Relaxed point defects in NaCuMgTe2 (P3m1)

Each is one defect in a periodic cell, named by the atoms that it adds and removes. Nearby atoms may have rearranged, and its site needn't be the most stable one. Unless it was free, the lattice is the bulk crystal's, which may come from another functional.

One interstitial H atom (Cu10HMg10Na10Te20, charge +1), loosely relaxed in HSE06:
51
Lattice="-6.6543 -3.8419 -8.0062 -11.0905 3.8419 0 4.4362 7.6837 -8.0062" pbc="T T T"
Te -4.495 2.519 -14.12
Te -11.144 6.342 -14.088
Te -6.697 6.359 -13.941
Mg -0.104 5.066 -13.082
Mg -13.385 5.104 -12.95
Mg -8.966 5.049 -12.92
Mg -4.435 5.027 -12.933
Cu -6.636 6.402 -11.137
Cu -11.015 6.273 -10.48
Cu -13.301 2.56 -10.431
Cu -4.453 2.561 -10.371
Cu -2.334 6.488 -10.419
Cu -8.932 2.509 -10.312
Te -6.66 1.269 -10.157
Te -0.219 4.983 -10.243
Te -13.303 5.132 -10.162
Te -8.778 5.097 -10.162
Te -4.476 5.13 -10.166
H 1.312 5.802 -10.187
Te -6.684 8.898 -10.166
Te -11.122 1.196 -10.112
Na -11.066 3.88 -8.193
Na -4.458 7.666 -8.159
Na -13.309 0.023 -8.139
Na -8.901 0.006 -8.135
Na -4.473 0.005 -8.141
Na -6.686 3.83 -8.101
Na -8.822 7.535 -8.084
Na -0.036 7.792 -8.117
Na -2.383 3.724 -7.972
Te -6.739 -1.299 -6.096
Te -8.903 2.567 -6.071
Te -0.019 2.553 -6.078
Te -2.266 6.361 -6.073
Te -6.699 6.371 -6.009
Te -13.326 2.574 -5.871
Te -4.522 2.552 -5.905
Mg -6.774 1.222 -4.876
Mg -11.028 1.254 -4.921
Mg -2.217 1.374 -4.894
Mg -8.918 5.109 -4.885
Mg -0.039 5.115 -4.929
Mg -4.474 5.176 -4.86
Cu -12.812 2.858 -3.202
Cu -4.451 2.543 -3.131
Cu -8.899 2.533 -2.387
Cu -0.044 2.531 -2.309
Te -6.617 1.333 -2.122
Te -2.304 1.287 -2.138
Te -8.887 5.117 -2.117
Na -11.172 3.768 -0.178

One interstitial H atom (Cu10HMg10Na10Te20, atomic moments summing to 0.6 μB), loosely relaxed in HSE06:
51
Lattice="-6.6543 -3.8419 -8.0062 -11.0905 3.8419 0 4.4362 7.6837 -8.0062" pbc="T T T"
Te -4.477 2.536 -14.083
Te -11.138 6.419 -14.022
Te -6.697 6.357 -13.978
Mg -13.356 5.107 -12.931
Mg -8.973 5.06 -12.926
Mg -4.436 5.057 -12.913
Mg -0.048 5.094 -12.754
Cu -6.706 6.427 -11.184
Cu -13.315 2.509 -10.454
H 1.459 5.938 -10.535
Cu -2.405 6.437 -10.464
Cu -4.478 2.589 -10.364
Cu -11.153 6.221 -10.382
Cu -8.943 2.531 -10.318
Te -6.676 1.287 -10.152
Te -8.854 5.123 -10.172
Te -4.607 5.149 -10.164
Te -6.574 8.907 -10.192
Te -11.12 1.201 -10.112
Te -13.406 5.043 -10.146
Te -0.371 4.91 -10.013
Na 0.096 7.583 -8.296
Na -8.903 7.783 -8.322
Na -11.105 3.882 -8.191
Na -13.32 0.01 -8.13
Na -8.876 -0.035 -8.102
Na -4.483 -0.024 -8.125
Na -6.736 3.848 -8.113
Na -4.423 7.669 -8.138
Na -2.435 3.713 -8.025
Te -8.888 2.563 -6.077
Te -0.004 2.558 -6.09
Te -6.703 6.394 -6.051
Te -2.266 6.368 -6.054
Te -6.671 -1.322 -6.01
Te -4.506 2.544 -5.884
Te -13.338 2.565 -5.884
Mg -6.765 1.213 -4.861
Mg -11.041 1.266 -4.934
Mg -2.175 1.352 -4.886
Mg -8.912 5.121 -4.907
Mg -0.04 5.112 -4.93
Mg -4.489 5.189 -4.87
Cu -12.837 2.821 -3.177
Cu -4.395 2.54 -3.103
Cu -8.8 2.499 -2.388
Cu 0.012 2.56 -2.275
Te -6.551 1.285 -2.118
Te -2.219 1.339 -2.132
Te -8.884 5.073 -2.132
Na -11.145 3.756 -0.17

One interstitial H atom (Cu10HMg10Na10Te20, charge -1), relaxed in HSE06:
51
Lattice="-6.6543 -3.8419 -8.0062 -11.0905 3.8419 0 4.4362 7.6837 -8.0062" pbc="T T T"
Te -10.952 6.323 -14.398
Te -6.465 6.319 -14.028
Mg -8.785 5.139 -13.076
Mg -3.928 4.837 -13.006
Mg -0.492 4.842 -13.014
Mg -13.304 5.727 -13
H -2.193 3.864 -12.601
Cu -13.307 2.552 -10.528
Cu -6.663 6.356 -10.461
Cu -11.078 6.436 -10.364
Cu -2.206 6.428 -10.364
Te -11.081 1.28 -10.263
Te -6.61 1.29 -10.293
Cu -8.85 2.525 -10.326
Cu -4.403 2.58 -10.279
Te -13.284 5.118 -10.267
Te -8.883 5.098 -10.28
Te -4.416 5.134 -10.251
Te 0.007 5.14 -10.274
Cu 2.235 6.378 -10.348
Te -6.629 8.939 -10.289
Na -8.935 0.022 -8.256
Na -8.811 7.623 -8.257
Na -4.328 -0.059 -8.211
Na -13.186 0.007 -8.169
Na -11.182 3.833 -8.188
Na -2.194 3.854 -8.22
Na -4.484 7.624 -8.231
Na -0.036 7.781 -8.226
Na -6.687 3.896 -8.133
Te -6.662 -1.154 -6.442
Te 2.102 6.334 -6.423
Te -0.037 2.528 -6.168
Te -8.919 2.593 -6.174
Te -4.44 2.591 -6.154
Te -2.233 6.396 -6.16
Te -13.46 2.447 -6.051
Te -6.676 6.578 -6.005
Mg -11.142 1.245 -5.071
Mg -2.242 1.199 -5.059
Mg -6.684 1.29 -5.108
Mg -0.007 5.103 -5.072
Mg -8.864 5.166 -5.037
Mg -4.485 5.178 -5.048
Cu -4.412 2.565 -2.505
Te -6.634 1.295 -2.327
Te -2.199 1.276 -2.28
Cu -8.86 2.563 -2.338
Cu 0.015 2.561 -2.276
Te -8.854 5.116 -2.252
Na -11.093 3.778 -0.273
